Relaxed structures from a DFT study of an O vacancy holding one H in amorphous Ga-Zn oxide (Ga:Zn = 5:1)

They can include metastable forms and reference structures, such as a clean host or a free molecule. Learned potentials proposed many of the starting structures, and made any amorphous part.

A periodic cell (Ga60HO101Zn12, charge -1), relaxed in HSE06:
174
Lattice="12.8299 0 0 0 12.8299 0 0 0 12.8299" pbc="T T T"
O 12.73 9.131 0.015
O 10.211 4.562 0.132
Ga 1.124 7.574 0.087
O 9.515 8.483 0.108
O 10.063 12.25 0.056
O 0.162 4.016 0.422
O 12.158 6.648 0.359
Ga 5.537 6.971 0.352
O 3.083 3.301 0.57
Ga 11.2 8.212 0.639
O 3.852 0.693 0.739
O 0.103 11.649 0.725
Ga 0.284 2.215 0.796
Ga 8.58 4.134 0.85
O 4.833 5.273 0.791
O 11.447 1.476 1.016
O 4.154 7.985 0.964
Ga 7.197 1.325 1.07
Ga 3.011 5.069 1.135
Ga 3.775 11.795 1.079
O 5.529 11.133 1.192
O 8.832 2.301 1.258
O 5.954 2.634 1.345
Ga 11.686 5.035 1.292
Ga 8.819 11.409 1.292
Ga 8.39 8.29 1.51
O 2.801 10.308 1.53
O 6.856 7.243 1.589
Ga 11.552 12.508 1.55
Ga 3.182 1.932 1.802
Zn 0.834 9.995 1.826
O 1.499 7.959 1.959
O 7.584 12.661 2.051
O 1.384 1.635 2.216
O 7.962 9.965 2.198
O 11.189 8.727 2.433
O 7.91 4.549 2.463
O 10.299 11.451 2.481
Zn 10.234 2.232 2.644
O 9.102 6.968 2.645
Zn 3.507 8.688 2.626
O 11.18 3.875 2.736
O 2.228 5.176 2.802
Ga 6.505 11.022 2.821
O 12.095 6.142 2.99
Zn 6.33 3.48 3.113
Ga 7.373 6.203 3.155
Ga 1.068 6.626 3.155
O 12.08 0.401 3.306
O 3.811 2.536 3.389
O 12.773 10.399 3.543
O 4.46 12.419 3.491
Ga 10.598 7.405 3.592
O 5.303 9.81 3.716
Ga 10.911 10.201 3.718
Ga 0.9 0.938 3.93
O 5.932 5.159 3.913
O 9.488 1.126 4.137
O 6.414 1.799 4.097
Zn 2.39 3.771 4.191
O 2.724 9.709 4.246
Ga 4.671 1.204 4.337
Ga 11.434 4.788 4.34
O 4.186 7.355 4.435
Ga 7.762 0.639 4.48
O 7.166 11.722 4.468
O 7.22 7.395 4.641
Ga 4.072 10.989 4.551
O 9.995 8.87 4.717
O 1.833 12.37 4.747
Ga 10.98 0.273 4.782
Ga 1.157 10.66 4.814
O 1.187 2.456 4.901
O 1.307 7.114 4.873
Ga 5.708 8.506 5.032
Ga 4.752 5.73 5.136
O 10.534 6.252 5.066
O 10.824 11.375 5.357
O 10.729 3.424 5.462
O 0.165 4.73 5.454
Ga 2.69 8.23 5.542
O 3.601 4.381 5.647
Ga 8.48 8.368 5.679
O 12.29 0.907 5.893
Ga 12.514 2.904 5.954
O 7.038 9.468 5.989
O 3.956 1.406 6.059
O 1.239 9.584 6.277
O 4.11 11.396 6.329
Ga 7.196 11.353 6.328
O 7.478 0.441 6.392
O 4.408 8.787 6.459
Ga 1.023 5.971 6.563
Zn 2.712 12.763 6.58
Ga 4.283 3.068 6.74
O 8.45 4.891 6.827
O 5.445 6.089 6.915
Ga 10.657 6.579 6.867
O 6.152 3.173 6.952
O 2.528 7.049 7.018
Ga 9.917 3.763 7.16
O 8.772 10.798 7.246
Ga 10.528 11.222 7.183
O 12.454 7.154 7.267
O 9.223 7.662 7.256
Ga 6.807 4.897 7.47
Ga 7.328 1.829 7.551
Ga 0.168 8.881 7.551
O 11.895 2.636 7.673
O 1.188 12.257 7.708
Ga 12.551 0.713 7.801
Ga 4.582 10.231 7.805
Ga 4.189 7.221 7.875
O 9.024 2.347 7.99
O 1.265 4.69 8.006
O 10.831 5.184 8.024
O 11.443 9.816 8.004
O 6.285 11.017 8.024
O 10.989 12.662 8.205
O 3.919 3.381 8.536
Ga 7.747 10.019 8.608
O 7.234 8.32 8.988
O 4.407 8.718 8.969
O 1.186 9.231 9.038
Ga 1.64 11.002 9.009
Zn 0.092 3.405 9.095
Ga 2.697 4.72 9.134
O 3.479 11.29 9.053
O 6.426 1.591 9.214
Ga 8.698 7.139 9.16
Zn 9.962 1.167 9.276
O 6.525 4.58 9.33
O 0.449 1.47 9.357
O 3.536 6.295 9.403
Zn 11.91 6.17 9.496
Ga 5.43 3.129 9.607
O 10.495 7.563 9.706
Ga 10.715 9.358 9.679
O 9.018 10.035 9.921
Zn 2.183 7.697 10.023
O 8.739 12.67 10.102
Zn 5.751 8.197 10.277
H 9.275 4.551 10.36
O 0.679 6.538 10.519
Ga 7.116 0.511 10.578
O 3.136 0.932 10.559
O 12.102 4.403 10.577
Ga 4.014 12.137 10.618
Ga 1.258 0.637 10.697
O 2.067 3.871 10.683
Ga 7.431 5.596 10.691
O 0.968 11.64 10.668
O 10.443 2.087 10.932
O 5.832 12.069 10.934
O 11.187 10.576 10.991
Ga 10.432 3.897 11.163
O 4.815 3.085 11.332
Ga 9.404 11.34 11.259
O 6.083 6.678 11.447
Ga 0.795 4.978 11.621
Ga 2.986 2.519 11.674
O 2.246 8.558 11.765
O 5.412 9.275 11.846
Ga 12.736 10.774 11.955
O 7.54 1.291 12.127
O 3.538 11.188 12.096
O 1.281 1.646 12.196
O 7.36 4.43 12.267
Ga 6.205 10.827 12.321
O 8 10.925 12.442
Zn 9.722 1.335 12.506
Ga 3.639 9.353 12.596
O 2 5.93 12.745
Ga 5.659 3.824 12.807

A periodic cell (Ga60HO101Zn12, charge +1), relaxed in r2SCAN:
174
Lattice="12.8299 0 0 0 12.8299 0 0 0 12.8299" pbc="T T T"
Ga 5.624 3.803 0.007
O 12.699 9.131 0.016
O 10.044 12.233 0.049
Ga 1.089 7.592 0.121
O 9.477 8.561 0.114
O 12.683 3.892 0.173
O 10.159 4.64 0.168
O 12.121 6.654 0.353
Ga 5.493 6.997 0.389
O 3.794 0.738 0.632
O 2.953 3.324 0.574
Ga 11.158 8.235 0.638
O 0.089 11.669 0.671
Ga 0.309 2.146 0.826
O 4.81 5.264 0.81
Ga 8.547 4.113 0.884
O 11.431 1.489 0.98
O 4.063 7.949 0.988
Ga 3.744 11.833 1.022
Ga 7.134 1.311 1.111
Ga 2.999 5.096 1.138
O 5.503 11.191 1.174
O 8.798 2.28 1.258
Ga 11.65 5.106 1.342
Ga 8.795 11.394 1.302
O 5.878 2.612 1.389
Ga 8.347 8.316 1.515
O 2.793 10.331 1.515
Ga 11.517 12.502 1.501
O 6.812 7.268 1.622
Ga 3.263 1.968 1.796
Zn 0.828 10.031 1.803
O 1.466 7.989 1.966
O 7.575 12.665 2.094
O 1.443 1.639 2.205
O 7.918 9.982 2.228
O 11.196 8.719 2.436
O 7.896 4.542 2.503
O 10.285 11.465 2.483
Zn 10.252 2.209 2.605
O 9.089 6.964 2.612
Zn 3.525 8.727 2.648
O 11.235 3.847 2.717
O 2.195 5.188 2.796
Ga 6.461 11.079 2.834
O 12.089 6.149 3.003
Zn 6.294 3.497 3.138
Ga 7.356 6.22 3.161
Ga 1.066 6.661 3.165
O 12.117 0.415 3.268
O 3.88 2.573 3.386
O 4.486 12.45 3.438
O 12.768 10.444 3.507
Ga 10.566 7.402 3.59
O 5.268 9.837 3.707
Ga 10.913 10.203 3.7
Ga 0.965 0.883 3.88
O 5.919 5.18 3.938
O 9.528 1.135 4.122
O 6.457 1.826 4.127
Zn 2.438 3.794 4.156
O 2.697 9.721 4.24
Ga 4.72 1.209 4.334
Ga 11.468 4.769 4.327
O 4.153 7.394 4.439
Ga 7.806 0.652 4.486
Ga 4.023 11.04 4.521
O 7.138 11.759 4.514
O 7.21 7.423 4.644
O 10.006 8.874 4.703
O 1.902 12.342 4.73
Ga 11.022 0.268 4.752
Ga 1.127 10.665 4.809
O 1.358 2.382 4.873
O 1.285 7.124 4.889
O 10.469 6.18 5.042
Ga 5.683 8.542 5.036
Ga 4.707 5.766 5.119
O 10.839 3.327 5.409
O 0.231 4.698 5.401
O 10.855 11.377 5.355
Ga 2.653 8.272 5.554
O 3.593 4.394 5.656
Ga 8.468 8.438 5.657
Ga 12.699 2.848 5.842
O 12.355 0.896 5.872
O 6.996 9.489 6.022
O 4.033 1.401 6.069
O 1.207 9.607 6.284
O 4.165 11.444 6.301
O 7.575 0.505 6.434
Ga 7.175 11.402 6.367
Ga 1.042 5.964 6.547
O 4.364 8.826 6.479
Zn 2.752 12.777 6.588
Ga 4.328 3.073 6.712
Ga 10.654 6.633 6.815
O 6.23 3.304 6.943
O 5.312 6.18 6.925
O 2.458 7.117 7.059
Ga 10.44 3.498 7.219
O 9.276 7.772 7.203
O 8.755 10.769 7.233
Ga 10.5 11.219 7.175
O 12.439 7.124 7.262
Ga 7.391 1.921 7.547
O 12.08 2.675 7.62
Ga 0.144 8.866 7.551
Ga 6.437 5.007 7.735
O 8.213 5.449 7.703
O 1.205 12.264 7.687
Ga 12.57 0.648 7.777
Ga 4.576 10.276 7.798
O 10.768 5.164 7.93
Ga 4.118 7.333 7.894
O 9.079 2.55 8.037
O 1.33 4.661 7.962
O 11.434 9.831 8.019
O 6.294 11.006 8.061
O 10.922 12.74 8.135
H 8.617 4.716 8.195
O 3.965 3.37 8.517
Ga 7.708 9.868 8.531
O 7.184 8.151 8.937
O 4.389 8.789 9.019
O 1.183 9.211 9.027
Ga 1.632 10.976 8.978
O 3.457 11.332 8.995
Zn 0.3 3.346 9.125
Ga 2.768 4.743 9.09
Ga 8.65 6.973 9.095
O 6.488 1.611 9.204
Zn 9.984 1.188 9.332
O 0.295 1.401 9.416
Zn 11.88 6.15 9.431
O 3.555 6.33 9.421
O 6.344 4.591 9.534
O 10.437 7.474 9.631
Ga 10.629 9.286 9.64
Ga 5.385 3.039 9.7
O 8.933 9.979 9.897
Zn 2.18 7.734 10.01
O 8.791 12.707 10.162
Zn 5.717 8.175 10.3
O 0.671 6.55 10.408
O 3.087 0.919 10.505
O 12.117 4.399 10.469
Ga 7.107 0.465 10.563
O 2.07 3.84 10.614
O 0.93 11.588 10.632
Ga 3.993 12.131 10.582
Ga 1.227 0.572 10.693
Ga 7.421 5.619 10.846
O 5.811 12.037 10.89
O 10.326 2.185 11.002
O 11.13 10.503 10.965
Ga 9.374 11.263 11.251
O 4.767 2.981 11.411
Ga 0.847 5.035 11.488
O 6.036 6.685 11.499
Ga 2.945 2.455 11.704
Ga 11.102 3.609 11.756
O 2.214 8.533 11.774
O 5.382 9.246 11.892
Ga 12.687 10.746 11.92
O 7.448 1.25 12.149
O 3.497 11.185 12.056
O 1.228 1.636 12.159
O 7.329 4.376 12.315
Ga 6.17 10.82 12.314
O 7.965 10.934 12.443
Zn 9.511 1.247 12.45
Ga 3.596 9.353 12.611
O 1.885 5.89 12.775

A periodic cell (Ga60HO101Zn12, charge +1), relaxed in HSE06:
174
Lattice="12.8299 0 0 0 12.8299 0 0 0 12.8299" pbc="T T T"
Ga 5.62 3.795 0.01
O 12.701 9.128 0.015
Ga 1.09 7.584 0.126
O 9.482 8.541 0.129
O 10.036 12.228 0.051
O 12.668 3.882 0.173
O 10.156 4.639 0.167
O 12.121 6.652 0.362
Ga 5.494 6.981 0.399
O 2.953 3.309 0.569
Ga 11.163 8.231 0.644
O 3.788 0.719 0.652
O 0.072 11.663 0.668
Ga 0.296 2.135 0.813
O 4.794 5.256 0.798
Ga 8.544 4.113 0.881
O 11.427 1.475 0.988
O 4.088 7.965 0.982
Ga 3.746 11.816 1.016
Ga 7.143 1.314 1.11
Ga 2.987 5.077 1.132
O 5.502 11.184 1.176
O 8.8 2.286 1.257
Ga 11.647 5.102 1.343
Ga 8.79 11.392 1.299
O 5.896 2.617 1.392
Ga 8.345 8.314 1.52
O 2.79 10.324 1.507
Ga 11.509 12.494 1.504
O 6.82 7.255 1.621
Ga 3.234 1.95 1.792
Zn 0.825 10.024 1.796
O 1.473 7.972 1.964
O 7.568 12.659 2.077
O 1.421 1.631 2.194
O 7.912 9.983 2.218
O 11.204 8.713 2.439
O 7.907 4.551 2.5
O 10.283 11.454 2.478
Zn 10.248 2.211 2.61
O 9.084 6.977 2.628
Zn 3.528 8.735 2.639
O 11.222 3.857 2.721
O 2.192 5.175 2.789
Ga 6.465 11.085 2.835
O 12.092 6.145 3.002
Zn 6.324 3.497 3.144
Ga 7.361 6.223 3.167
Ga 1.068 6.648 3.161
O 12.105 0.411 3.273
O 3.861 2.544 3.376
O 12.772 10.441 3.504
O 4.495 12.439 3.463
Ga 10.568 7.404 3.59
O 5.284 9.838 3.716
Ga 10.92 10.202 3.697
Ga 0.949 0.886 3.875
O 5.934 5.179 3.945
O 9.524 1.131 4.133
O 6.454 1.828 4.138
Zn 2.451 3.782 4.158
O 2.711 9.725 4.242
Ga 4.718 1.206 4.332
Ga 11.465 4.775 4.328
O 4.167 7.389 4.445
Ga 7.803 0.665 4.514
Ga 4.046 11.026 4.536
O 7.141 11.773 4.516
O 7.21 7.42 4.653
O 10.005 8.878 4.693
O 1.879 12.351 4.729
Ga 11.019 0.264 4.757
Ga 1.137 10.664 4.795
O 1.324 2.392 4.854
O 1.304 7.109 4.88
O 10.48 6.189 5.042
Ga 5.691 8.542 5.041
Ga 4.722 5.766 5.121
O 10.831 3.339 5.416
O 0.217 4.704 5.412
O 10.858 11.378 5.358
Ga 2.66 8.267 5.543
O 3.618 4.383 5.646
Ga 8.474 8.434 5.65
Ga 12.684 2.854 5.842
O 12.34 0.905 5.879
O 7.012 9.493 6.013
O 4.03 1.409 6.063
O 1.195 9.595 6.258
O 4.151 11.437 6.311
O 7.57 0.511 6.446
Ga 7.187 11.4 6.362
Ga 1.038 5.972 6.545
O 4.369 8.828 6.471
Zn 2.747 12.776 6.574
Ga 4.337 3.071 6.715
Ga 10.657 6.638 6.815
O 5.308 6.172 6.932
O 6.232 3.305 6.961
O 2.461 7.12 7.047
Ga 10.438 3.504 7.222
O 9.281 7.773 7.193
O 8.762 10.78 7.231
Ga 10.508 11.22 7.175
O 12.439 7.132 7.255
Ga 0.148 8.872 7.541
Ga 7.393 1.926 7.56
O 12.074 2.681 7.618
Ga 6.436 5.01 7.745
O 8.203 5.461 7.705
O 1.207 12.261 7.693
Ga 12.573 0.644 7.774
Ga 4.582 10.273 7.799
O 10.754 5.171 7.929
Ga 4.112 7.334 7.886
O 9.082 2.551 8.036
O 1.335 4.668 7.958
O 11.438 9.832 8.019
O 6.3 10.999 8.046
O 10.931 12.736 8.137
H 8.625 4.739 8.189
O 3.97 3.376 8.517
Ga 7.718 9.873 8.52
O 7.204 8.165 8.947
O 4.407 8.782 9
O 1.191 9.219 9.008
Ga 1.637 10.982 8.984
O 3.461 11.322 9.01
Zn 0.299 3.352 9.115
Ga 2.768 4.746 9.084
Ga 8.649 6.976 9.104
O 6.493 1.621 9.215
Zn 9.985 1.19 9.334
O 0.317 1.406 9.397
Zn 11.86 6.154 9.449
O 3.54 6.336 9.408
O 6.339 4.593 9.54
O 10.428 7.488 9.63
Ga 10.626 9.296 9.635
Ga 5.385 3.044 9.703
O 8.941 10.001 9.883
Zn 2.162 7.732 10.011
O 8.79 12.718 10.178
Zn 5.729 8.184 10.299
O 0.658 6.55 10.413
O 3.085 0.915 10.516
O 12.118 4.398 10.471
Ga 7.106 0.472 10.572
O 2.071 3.849 10.61
O 0.92 11.594 10.632
Ga 3.994 12.128 10.59
Ga 1.226 0.574 10.685
Ga 7.412 5.623 10.853
O 5.808 12.055 10.905
O 10.341 2.186 11.01
O 11.126 10.499 10.968
Ga 9.372 11.266 11.251
O 4.763 2.984 11.41
Ga 0.845 5.036 11.48
O 6.041 6.698 11.511
Ga 2.938 2.462 11.694
Ga 11.101 3.617 11.757
O 2.22 8.513 11.782
O 5.375 9.271 11.869
Ga 12.679 10.745 11.921
O 1.222 1.639 12.149
O 3.491 11.18 12.055
O 7.452 1.256 12.152
O 7.321 4.382 12.321
Ga 6.173 10.824 12.317
Zn 9.515 1.245 12.449
O 7.966 10.928 12.439
Ga 3.601 9.346 12.6
O 1.87 5.875 12.78

A periodic cell (Ga60HO101Zn12, charge +1), relaxed in r2SCAN:
174
Lattice="12.8299 0 0 0 12.8299 0 0 0 12.8299" pbc="T T T"
Ga 1.153 7.596 0.103
O 10.045 12.278 0.057
O 12.693 3.907 0.217
O 10.172 4.666 0.172
O 12.184 6.662 0.346
Ga 5.539 6.954 0.316
O 2.944 3.287 0.583
Ga 11.235 8.248 0.599
O 3.797 0.695 0.664
O 0.087 11.702 0.728
Ga 0.316 2.152 0.812
O 4.829 5.238 0.757
Ga 8.558 4.104 0.857
O 11.435 1.522 1.01
O 4.142 7.94 0.955
Ga 7.138 1.295 1.113
Ga 3.027 5.058 1.15
Ga 3.791 11.792 1.071
O 5.546 11.114 1.167
O 8.802 2.272 1.252
Ga 8.825 11.408 1.273
O 5.879 2.599 1.383
Ga 11.651 5.124 1.365
Ga 8.415 8.244 1.396
O 6.867 7.222 1.545
O 2.819 10.294 1.515
Ga 11.51 12.554 1.538
Ga 3.226 1.925 1.805
Zn 0.862 10.045 1.801
O 1.5 7.978 1.964
O 8.007 9.915 2.137
O 7.579 12.631 2.077
O 1.403 1.638 2.224
O 11.162 8.791 2.364
O 7.898 4.519 2.479
O 10.28 11.509 2.5
Zn 10.224 2.221 2.635
O 9.134 6.935 2.554
Zn 3.529 8.684 2.62
O 11.159 3.89 2.755
O 2.187 5.154 2.796
Ga 6.543 10.956 2.791
O 12.081 6.18 3.002
Zn 6.314 3.462 3.139
Ga 7.374 6.197 3.114
Ga 1.074 6.641 3.152
O 12.042 0.479 3.351
O 3.776 2.532 3.416
O 4.39 12.406 3.44
Ga 10.583 7.462 3.526
O 12.793 10.423 3.506
O 5.32 9.765 3.681
Ga 10.937 10.256 3.696
Ga 0.876 1.005 3.937
O 5.896 5.159 3.881
O 6.394 1.757 4.082
O 9.463 1.147 4.155
Zn 2.317 3.74 4.179
O 2.728 9.738 4.237
Ga 4.65 1.168 4.324
Ga 11.322 4.815 4.36
O 4.157 7.361 4.405
Ga 7.747 0.593 4.469
Ga 4.125 10.965 4.534
O 7.147 11.669 4.474
O 7.256 7.38 4.595
O 10.023 8.921 4.668
Ga 10.953 0.318 4.83
Ga 1.161 10.699 4.797
O 1.756 12.441 4.81
O 1.007 2.547 4.909
O 1.32 7.084 4.881
O 10.436 6.322 5.029
Ga 5.709 8.456 5.017
Ga 4.673 5.705 5.074
O 10.917 11.403 5.384
O 10.524 3.551 5.528
Ga 2.678 8.259 5.542
O 3.512 4.375 5.633
O 12.806 4.804 5.569
Ga 8.507 8.399 5.611
O 3.926 1.376 6.04
O 7.018 9.41 5.997
O 12.148 1.041 6.063
Ga 12.332 2.982 6.054
O 1.246 9.593 6.251
O 4.193 11.402 6.312
O 7.488 0.403 6.407
Ga 7.179 11.317 6.355
Ga 1.069 5.962 6.548
O 4.402 8.779 6.455
Zn 2.747 12.715 6.586
Ga 4.23 3.043 6.697
Ga 10.788 6.754 6.761
O 6.126 3.164 6.861
O 5.342 6.076 6.86
O 2.494 7.102 7.053
O 9.332 7.792 7.209
O 8.782 10.679 7.176
Ga 10.503 11.187 7.182
Ga 9.904 3.885 7.33
O 8.307 5.187 7.305
O 12.517 7.172 7.311
Ga 7.277 1.811 7.536
Ga 6.562 4.856 7.546
Ga 0.237 8.906 7.573
O 1.211 12.151 7.695
Ga 12.578 0.491 7.797
O 11.579 2.982 7.789
Ga 4.611 10.208 7.809
Ga 4.183 7.233 7.861
O 1.29 4.658 7.966
O 11.459 9.78 8.014
O 8.905 2.465 8.053
O 6.345 10.874 8.061
O 10.566 5.56 8.185
O 10.952 12.617 8.258
O 3.889 3.315 8.501
Ga 7.774 9.702 8.472
Ga 8.663 6.561 8.677
O 7.278 7.975 8.86
Zn 0.11 3.426 9.039
O 4.426 8.701 8.997
O 3.514 11.298 9.028
Ga 2.731 4.701 9.094
O 1.234 9.208 9.07
Ga 1.697 10.96 9.05
Zn 9.988 1.296 9.235
O 0.409 1.489 9.209
O 6.355 1.534 9.184
O 6.358 4.541 9.388
O 3.59 6.26 9.39
Zn 11.968 6.196 9.47
Ga 5.344 3.038 9.644
Ga 10.686 9.438 9.665
O 8.961 10.027 9.855
Zn 2.292 7.707 9.996
O 10.62 7.638 10.07
O 8.799 12.796 10.147
Zn 5.827 8.115 10.232
O 0.761 6.55 10.415
Ga 7.094 0.489 10.55
O 3.106 0.923 10.508
O 12.143 4.451 10.527
Ga 1.23 0.663 10.591
O 2.095 3.845 10.648
O 0.934 11.668 10.633
Ga 4.022 12.138 10.612
Ga 7.459 5.514 10.701
H 10.181 7.571 10.944
O 5.838 12.03 10.905
O 10.399 2.188 10.996
O 11.146 10.642 10.988
Ga 9.368 11.359 11.208
O 4.779 2.988 11.382
O 6.148 6.633 11.438
Ga 0.888 5.034 11.512
Ga 2.958 2.468 11.697
Ga 11.126 3.62 11.781
O 2.282 8.515 11.756
O 5.448 9.206 11.821
Ga 12.705 10.835 11.953
O 7.442 1.251 12.148
O 1.196 1.658 12.108
O 3.551 11.164 12.076
O 7.368 4.327 12.253
Ga 6.213 10.783 12.285
Zn 9.504 1.279 12.412
O 8.014 10.899 12.414
Ga 3.671 9.33 12.58
Ga 5.665 3.774 12.805
O 1.933 5.885 12.792
O 9.552 8.356 12.792
O 12.757 9.168 12.805

A periodic cell (Ga60HO101Zn12, charge +1), relaxed in HSE06:
174
Lattice="12.8299 0 0 0 12.8299 0 0 0 12.8299" pbc="T T T"
Ga 1.153 7.588 0.11
O 10.037 12.273 0.059
O 12.679 3.897 0.217
O 10.17 4.666 0.173
Ga 5.54 6.939 0.324
O 12.186 6.66 0.355
O 2.946 3.272 0.578
Ga 11.24 8.242 0.607
O 3.788 0.678 0.681
O 4.813 5.231 0.747
O 0.073 11.697 0.723
Ga 0.303 2.142 0.803
Ga 8.553 4.107 0.852
O 4.166 7.957 0.946
O 11.432 1.508 1.019
Ga 7.147 1.3 1.112
Ga 3.015 5.039 1.145
Ga 3.791 11.777 1.062
O 5.545 11.112 1.166
O 8.803 2.28 1.251
Ga 8.819 11.408 1.271
O 5.896 2.604 1.382
Ga 11.65 5.119 1.366
Ga 8.412 8.245 1.402
O 6.874 7.21 1.543
O 2.813 10.292 1.509
Ga 11.503 12.544 1.542
Ga 3.201 1.909 1.801
Zn 0.858 10.043 1.795
O 1.508 7.961 1.963
O 7.998 9.918 2.129
O 7.573 12.627 2.059
O 1.384 1.631 2.216
O 11.171 8.784 2.369
O 7.907 4.53 2.474
O 10.278 11.497 2.494
Zn 10.221 2.226 2.638
O 9.128 6.951 2.57
Zn 3.526 8.691 2.607
O 11.154 3.899 2.758
O 2.183 5.141 2.79
Ga 6.543 10.966 2.793
O 12.084 6.177 2.998
Zn 6.338 3.465 3.142
Ga 7.376 6.2 3.118
Ga 1.077 6.628 3.149
O 12.035 0.471 3.356
O 3.759 2.507 3.407
Ga 10.586 7.462 3.527
O 12.793 10.423 3.505
O 4.397 12.402 3.463
O 5.329 9.772 3.687
Ga 10.941 10.254 3.695
Ga 0.866 1.003 3.932
O 5.91 5.159 3.888
O 6.394 1.763 4.093
O 9.462 1.143 4.166
Zn 2.325 3.729 4.185
O 2.736 9.739 4.239
Ga 4.651 1.169 4.323
Ga 11.329 4.82 4.36
O 4.17 7.356 4.409
Ga 7.746 0.608 4.496
Ga 4.134 10.958 4.544
O 7.147 11.688 4.476
O 7.253 7.381 4.6
O 10.021 8.922 4.661
Ga 10.954 0.316 4.835
Ga 1.167 10.695 4.786
O 1.74 12.44 4.808
O 0.991 2.544 4.899
O 1.336 7.073 4.873
O 10.457 6.328 5.029
Ga 5.713 8.46 5.015
Ga 4.687 5.706 5.077
O 10.913 11.405 5.386
O 10.527 3.564 5.531
Ga 2.684 8.253 5.532
O 3.539 4.363 5.623
O 12.813 4.802 5.563
Ga 8.508 8.397 5.603
O 3.931 1.381 6.038
Ga 12.329 2.986 6.05
O 7.029 9.417 5.983
O 12.139 1.046 6.071
O 1.236 9.585 6.232
O 4.179 11.392 6.32
O 7.487 0.407 6.419
O 4.406 8.779 6.443
Ga 7.19 11.316 6.35
Ga 1.064 5.969 6.546
Zn 2.746 12.716 6.574
Ga 4.241 3.04 6.7
Ga 10.789 6.758 6.762
O 6.131 3.163 6.88
O 5.342 6.07 6.866
O 2.497 7.101 7.039
O 9.329 7.787 7.196
O 8.786 10.684 7.175
Ga 10.507 11.184 7.181
Ga 9.908 3.888 7.331
O 8.304 5.182 7.313
O 12.515 7.181 7.296
Ga 7.284 1.814 7.549
Ga 6.562 4.856 7.555
Ga 0.237 8.91 7.563
O 1.215 12.155 7.705
Ga 12.58 0.486 7.796
O 11.586 3.001 7.781
Ga 4.617 10.204 7.805
Ga 4.178 7.233 7.853
O 1.295 4.663 7.961
O 11.46 9.78 8.018
O 6.35 10.869 8.047
O 8.914 2.465 8.051
O 10.557 5.572 8.185
O 10.956 12.615 8.252
O 3.896 3.321 8.501
Ga 7.782 9.71 8.467
Ga 8.661 6.561 8.671
O 7.3 7.989 8.866
Zn 0.115 3.425 9.034
O 4.447 8.695 8.976
O 3.517 11.287 9.04
Ga 2.732 4.702 9.085
O 1.239 9.215 9.052
Ga 1.702 10.964 9.054
Zn 9.988 1.295 9.244
O 0.402 1.482 9.209
O 6.366 1.546 9.196
O 6.356 4.545 9.393
O 3.572 6.267 9.377
Zn 11.937 6.197 9.5
Ga 5.346 3.043 9.647
Ga 10.685 9.447 9.665
O 8.969 10.047 9.844
Zn 2.268 7.702 9.996
O 10.613 7.656 10.088
Zn 5.84 8.122 10.23
O 8.797 12.803 10.164
O 0.744 6.548 10.421
O 3.098 0.916 10.517
O 12.144 4.447 10.53
Ga 7.094 0.497 10.56
Ga 1.225 0.661 10.591
O 2.095 3.85 10.642
O 0.929 11.667 10.634
Ga 4.02 12.135 10.617
Ga 7.451 5.523 10.705
O 5.833 12.05 10.92
O 10.404 2.195 11.007
H 10.165 7.594 10.954
O 11.143 10.642 10.991
Ga 9.367 11.36 11.211
O 4.774 2.991 11.38
O 6.15 6.644 11.447
Ga 0.888 5.034 11.504
Ga 2.952 2.472 11.688
Ga 11.124 3.629 11.784
O 2.286 8.496 11.763
O 5.443 9.232 11.796
Ga 12.7 10.831 11.953
O 1.19 1.66 12.101
O 3.546 11.157 12.073
O 7.445 1.26 12.151
O 7.359 4.337 12.257
Ga 6.213 10.79 12.287
Zn 9.506 1.277 12.414
O 8.013 10.897 12.41
Ga 3.679 9.323 12.562
Ga 5.661 3.769 12.806
O 1.919 5.87 12.796
O 9.557 8.344 12.809
O 12.758 9.165 12.808
